K6OTe2 (Fm-3m)

K6OTe2 was modelled from Cs6OTe2 (Fm-3m; itself a constructed crystal) by replacing Cs by K.

VASP relaxed the cell in HSE06, with PBE PAW potentials (O, K_sv, Te_GW), a 520 eV cutoff, Gaussian smearing of 0.02 eV, 25% exact exchange screened at 0.2 1/Å, and energies, forces and stresses corrected to twice the k-points along each axis by r2SCAN's change. That geometry also served for G0W0@HSE06 (VASP). A copy was also relaxed with r2SCAN (VASP).

Computing times, on virtual CPUs of a shared Intel Xeon server
Method | k-points | One run
HSE06 (VASP) | 3×3×3 | not given
r2SCAN (VASP) | 4×4×4 | not given
LAK (VASP) | 4×4×4 | not given
TASK (GPAW) | 4×4×4 | 6.7 min on 4 CPUs
DD-RSH-CAM (VASP) | 2×2×2 | not given
G0W0@HSE06 (VASP) | 2×2×2 | not given
evGW0@PBEsol (VASP) | 2×2×2 | not given
One run is the wall time to compute the 9-atom cell from scratch, at fixed geometry with those k-points, plus any analysis of its bands, orbitals and charges, which differs between methods. One run of DD-RSH-CAM (VASP) leaves out the run for its permittivity. Semilocal runs correct the energies, forces and stresses of HSE06 (VASP) for a coarse k-mesh, and a single run's time leaves them out.

The G0W0@HSE06 gap is rough, as its basis and k-mesh aren't fully converged. Spin-orbit coupling is left out of the properties listed below, though the crystal holds Te.

data_K6OTe2
_symmetry_space_group_name_H-M 'Fm-3m'
_symmetry_Int_Tables_number 225
_cell_length_a 10.745
_cell_length_b 10.745
_cell_length_c 10.745
_cell_angle_alpha 90
_cell_angle_beta 90
_cell_angle_gamma 90
loop_
_atom_site_label
_atom_site_fract_x
_atom_site_fract_y
_atom_site_fract_z
O1 0 0 0
Te1 0.25 0.25 0.25
K1 0 0 0.2326

K has 1 O at 2.50 and 4 Te at 3.80 Å.

Band gap (eV): HSE06 gives 2.11, G0W0@HSE06 gives 2.78, r2SCAN gives 1.79
Formation energy (eV/atom): HSE06 gives −1.079, r2SCAN gives −1.209
Volume per atom (Å³): HSE06 gives 34.46, r2SCAN gives 33.84
Harmonic-mean electron mass (m_e): r2SCAN gives 0.338

In HSE06 the gap is direct; the valence edge is mainly Te p; the conduction edge is mainly Te s and K s. The self-consistent evGW0@PBEsol in the program VASP gives a band gap of 2.56 eV. TASK in the program GPAW disagrees on the band gap, giving 3.85 eV.

At 0 K, PBEsol in the program VASP finds no imaginary vibration at the zone centre.